Relaxed point defects in Be2HgCuGaTe5 (P21)

Each is one defect in a periodic cell, named by the atoms that it adds and removes. Nearby atoms may have rearranged, and its site needn't be the most stable one. Unless it was free, the lattice is the bulk crystal's, which may come from another functional.

One interstitial H atom (Be16Cu8Ga8HHg8Te40, charge -1), loosely relaxed in r2SCAN+rVV10:
81
Lattice="8.3956 -6.9272 -0.0275 8.3956 6.9272 -0.0275 -2.1593 0 18.0976" pbc="T T T"
Te 12.4 -1.062 0.955
Be 8.381 -3.576 1.125
Te 8.475 -1.105 1.147
Te 3.944 -1.023 1.05
Be 8.405 3.505 1.125
Te 8.547 5.974 1.108
Be 4.181 -3.5 1.167
Be 4.192 3.389 1.165
Be 10.42 0.285 1.271
Te 10.489 -4.48 2.085
Te 10.469 2.574 2.122
Be 2.102 -0.018 2.286
Hg 6.181 0.103 2.278
Hg 14.584 0.055 2.295
Te 6.288 -4.094 2.42
Te 6.317 2.867 2.414
Te 10.458 -0.547 4.603
Hg 10.49 -3.275 4.684
Te 2.024 -0.639 4.674
Be 6.287 -3.461 4.813
Be 6.272 3.466 4.814
Hg 10.498 3.497 4.778
Te 6.334 -1.015 4.874
Te 14.702 -1.025 4.882
Te 8.236 -4.359 5.987
Cu -0.05 0.034 5.995
Ga 4.218 0 5.992
Cu 8.4 -0.007 5.972
Ga 12.55 -0.034 6.009
Te 8.19 2.54 6.016
Te 4.347 2.621 6.016
Te 12.794 2.599 6.026
Cu 4.201 -3.418 8.41
Te 0.066 -0.829 8.374
Te 8.455 -0.836 8.361
Cu 4.197 3.5 8.394
Ga 8.308 -3.461 8.469
Te 4.08 -0.882 8.489
Te 12.485 -0.89 8.503
Ga 8.304 3.47 8.479
Ga 6.313 -0.01 9.611
Ga 14.718 0 9.575
Te 2.141 2.582 9.619
Te 10.535 2.582 9.589
Te 6.172 -4.301 9.729
Cu 2.031 0.046 9.707
Cu 10.423 0.045 9.684
Te 6.165 2.619 9.72
Te 10.254 -0.863 12.042
Ga 10.409 -3.486 12.098
Cu 6.284 -3.436 12.105
Te 1.858 -0.851 12.068
Te 6.379 -0.901 12.093
Cu 6.283 3.452 12.106
Ga 10.396 3.458 12.085
Te 6.414 5.994 12.066
Te 8.292 -4.511 13.203
Be 8.34 -0.02 13.247
Te 8.301 2.42 13.223
Be -0.059 -0.026 13.284
Hg 12.536 0.045 13.344
Te 4.194 -4.107 13.425
Te 4.204 2.766 13.42
Hg 4.099 -0.042 13.541
Te 8.444 -0.706 15.601
Te -0.105 -0.639 15.674
Be 4.027 -3.465 15.804
Hg 8.34 -3.48 15.843
Be 4.107 3.393 15.795
Hg 8.367 3.514 15.843
Te 12.621 -1.058 15.932
Te 4.076 -1.06 16.076
Be 10.54 -0.138 16.814
Be 2.003 -0.11 16.878
Be 14.648 -0.041 16.903
Te 5.984 -4.492 16.963
Te 2.255 2.39 17.035
Te 10.641 2.373 17.014
Te 6.032 2.481 17.006
Be 7.059 0.266 17.368
H 8.186 0.832 18.04

One interstitial H atom (Be16Cu8Ga8HHg8Te40, atomic moments summing to 0.7 μB), relaxed in r2SCAN+rVV10:
81
Lattice="8.3956 -6.9272 -0.0275 8.3956 6.9272 -0.0275 -2.1593 0 18.0976" pbc="T T T"
Te 3.967 -1.031 1.049
Te 12.376 -1.026 1.031
Be 4.207 -3.52 1.149
Be 8.383 -3.514 1.102
Te 8.602 -1.022 1.074
Be 8.379 3.414 1.102
Te 8.585 5.905 1.081
Be 4.21 3.413 1.154
Te 10.488 -4.471 2.028
Te 10.486 2.453 2.026
Be 10.513 -0.02 2.24
Hg 6.264 0.055 2.22
Be 2.106 -0.016 2.256
Hg 14.661 0.041 2.255
Te 6.311 -4.101 2.385
Te 6.314 2.837 2.396
Hg 10.477 -3.419 4.636
Te 2.007 -0.615 4.641
Te 10.421 -0.633 4.624
Hg 10.479 3.527 4.625
Be 6.292 -3.461 4.763
Te 6.365 -1.018 4.827
Be 6.297 3.468 4.785
Te 14.765 -1.019 4.866
Ga 4.234 0.008 5.893
Ga 12.623 0.006 5.922
Te 12.763 2.625 5.937
Te 8.204 -4.359 5.971
Cu 8.356 0.057 5.957
Te 4.37 2.629 5.981
Te 8.223 2.594 5.993
Cu -0.021 0.029 6.08
Cu 4.176 -3.474 8.347
Te 8.457 -0.772 8.339
Cu 4.19 3.536 8.341
Ga 8.252 -3.383 8.425
Te 4.134 -0.935 8.359
Te 12.524 -0.855 8.426
Te 0.222 -0.769 8.477
Ga 8.312 3.518 8.482
Te 10.487 -4.245 9.509
Ga 14.768 0.029 9.548
Ga 6.287 0.034 9.57
Te 10.532 2.58 9.581
Te 6.151 -4.282 9.696
Cu 10.458 0.039 9.661
Te 6.139 2.658 9.689
Cu 2.344 0.156 9.859
H 3.605 0.767 10.58
Ga 10.403 -3.467 12.046
Te 6.38 -0.9 12.044
Te 10.239 -0.846 12.031
Cu 6.276 -3.434 12.075
Ga 10.397 3.415 12.088
Cu 6.267 3.494 12.072
Te 6.383 6.029 12.056
Te 1.82 -0.904 12.154
Te 8.292 -4.496 13.171
Be 8.317 -0.022 13.247
Te 8.267 2.415 13.182
Be -0.1 -0.011 13.302
Te 4.209 -4.104 13.42
Hg 4.123 0.031 13.42
Hg 12.509 0.039 13.374
Te 4.194 2.82 13.402
Te 8.302 -0.646 15.639
Te -0.108 -0.64 15.682
Be 4.103 -3.492 15.804
Hg 8.352 -3.428 15.785
Be 4.099 3.434 15.789
Hg 8.347 3.504 15.783
Te 4.126 -1.024 16.026
Te 12.52 -1.021 15.976
Be 2.006 -0.057 16.912
Be 6.236 -0.055 16.926
Be 10.408 -0.058 16.885
Be 14.618 -0.055 16.908
Te 6.02 -4.488 16.957
Te 2.246 2.427 17.016
Te 6.017 2.441 16.954
Te 10.636 2.426 16.984

One interstitial H atom (Be32Cu16Ga16HHg16Te80, charge +1), relaxed in r2SCAN+rVV10:
161
Lattice="8.3956 -13.8544 -0.0275 8.3956 13.8544 -0.0275 -2.1593 0 18.0976" pbc="T T T"
Te 3.989 -1.026 1.044
Te 12.382 -1.029 1.016
Te 3.997 5.902 1.043
Te 12.376 5.895 1.023
Be 8.399 -10.442 1.111
Te 8.642 -7.95 1.058
Be 8.407 -3.495 1.108
Be 12.624 -3.51 1.127
Te 8.614 -1.008 1.068
Be 8.4 3.423 1.11
Be 12.623 3.407 1.133
Te 8.612 5.916 1.067
Be 8.4 10.353 1.109
Te 8.615 12.844 1.069
Be 4.216 -3.504 1.152
Be 4.232 3.418 1.153
Te 10.505 -4.475 2.027
Te 2.113 2.453 2.046
Te 10.505 2.454 2.027
Te 10.504 9.384 2.029
Hg 6.306 -6.815 2.085
Be 10.538 -6.941 2.236
Be 10.529 -0.019 2.234
Hg 14.674 0.04 2.211
Hg 6.281 0.051 2.236
Be 10.523 6.917 2.238
Hg 6.286 6.992 2.234
Be 2.134 -0.021 2.261
Te 6.33 -4.06 2.408
Te 6.331 2.84 2.405
Te 14.729 2.837 2.382
Te 6.331 9.776 2.407
Te 10.454 -7.578 4.619
Hg 10.519 -3.416 4.621
Te 2.035 -0.618 4.645
Te 10.429 -0.628 4.617
Hg 2.14 3.475 4.647
Hg 10.501 3.499 4.629
Te 10.423 6.295 4.618
Hg 2.094 -3.408 4.652
Be 6.3 -10.398 4.794
Te 6.294 -7.936 4.777
Be 6.303 -3.469 4.803
Te 6.343 -1.029 4.847
Te 14.744 -1.013 4.826
Be 6.309 3.464 4.786
Te 6.345 5.906 4.839
Be 6.309 10.401 4.789
Cu 8.356 -6.915 5.929
Ga 12.627 0.01 5.932
Te 8.245 -11.268 5.983
Ga 4.199 -6.895 5.976
Te 8.243 -4.363 5.997
Te 4.375 -4.283 6.007
Te 12.786 -4.291 5.975
Cu -0.036 0.04 5.99
Ga 4.234 0.001 5.962
Cu 8.354 0.025 5.956
Te 4.401 2.622 6.005
Te 8.234 2.562 5.984
Te 12.78 2.63 5.975
Ga 4.251 6.949 5.965
Cu 8.353 6.959 5.958
Te 8.233 9.493 5.983
H 7.39 -7.802 6.807
Cu 12.633 -3.393 8.341
Te 8.467 -0.818 8.339
Cu 12.612 3.51 8.347
Te 8.472 6.109 8.337
Cu 4.201 -3.395 8.377
Te 12.486 -0.863 8.428
Te 0.072 -0.816 8.369
Cu 4.239 3.511 8.371
Te 4.131 6.046 8.446
Ga 8.347 -10.465 8.487
Te 4.097 -7.808 8.458
Te 8.476 -7.77 8.456
Ga 8.335 -3.443 8.478
Te 4.094 -0.864 8.46
Ga 8.338 3.481 8.456
Ga 8.338 10.41 8.456
Te 2.166 -4.333 9.609
Te 10.58 -4.292 9.585
Ga 6.322 0.017 9.586
Ga 14.712 0.003 9.561
Te 2.2 2.586 9.618
Te 10.564 2.594 9.58
Ga 6.34 6.954 9.593
Te 6.175 -11.22 9.715
Ga 6.254 -6.874 9.657
Cu 10.557 -6.811 9.679
Te 6.174 -4.253 9.711
Cu 2.048 0.052 9.693
Cu 10.441 0.058 9.663
Te 6.2 2.644 9.708
Cu 10.445 6.986 9.66
Te 6.193 9.578 9.705
Te 10.252 -7.762 12.007
Te 10.268 -0.829 12.036
Te 10.263 6.092 12.03
Cu 6.293 -10.365 12.092
Te 6.39 -7.824 12.097
Ga 2.027 -3.452 12.103
Cu 6.301 -3.421 12.097
Ga 10.425 -3.444 12.096
Te 6.419 -0.888 12.064
Te 1.872 -0.833 12.065
Ga 2.027 3.467 12.114
Cu 6.302 3.493 12.089
Ga 10.425 3.474 12.075
Te 6.417 6.028 12.06
Cu 6.301 10.418 12.09
Te 6.416 12.954 12.065
Be 8.347 -6.917 13.244
Te 8.313 -4.481 13.194
Be 8.354 0.008 13.25
Te -0.085 2.442 13.22
Te 8.318 2.448 13.194
Be 8.351 6.931 13.249
Te 8.317 9.37 13.193
Be -0.045 0 13.276
Hg 4.104 -6.861 13.436
Te 4.22 -4.079 13.428
Te 12.618 -4.089 13.399
Hg 4.141 0.045 13.414
Hg 12.54 0.044 13.387
Te 4.223 2.84 13.424
Te 12.612 2.837 13.401
Hg 4.14 6.98 13.386
Te 8.329 -7.552 15.623
Te 8.323 -0.618 15.632
Te 8.321 6.305 15.633
Te -0.073 -0.621 15.66
Hg 8.371 -10.34 15.805
Be 4.119 -3.478 15.81
Be 12.516 -3.481 15.782
Hg 8.372 -3.403 15.804
Be 4.12 3.449 15.804
Be 12.514 3.446 15.78
Hg 8.371 3.519 15.802
Hg 8.369 10.447 15.799
Te 4.146 -7.936 16.022
Te 4.145 -1.007 16.015
Te 12.541 -1.009 15.986
Te 4.139 5.924 15.993
Be 6.26 -6.964 16.912
Be 10.426 -6.972 16.878
Be 2.029 -0.046 16.91
Be 6.251 -0.036 16.923
Be 10.425 -0.047 16.883
Be 14.647 -0.041 16.897
Be 6.247 6.89 16.919
Be 10.421 6.882 16.881
Te 6.036 -11.403 16.967
Te 2.263 -4.49 17.024
Te 6.039 -4.474 16.968
Te 10.659 -4.492 16.995
Te 2.266 2.437 17.021
Te 10.66 2.437 16.999
Te 6.037 2.455 16.966
Te 6.038 9.379 16.967
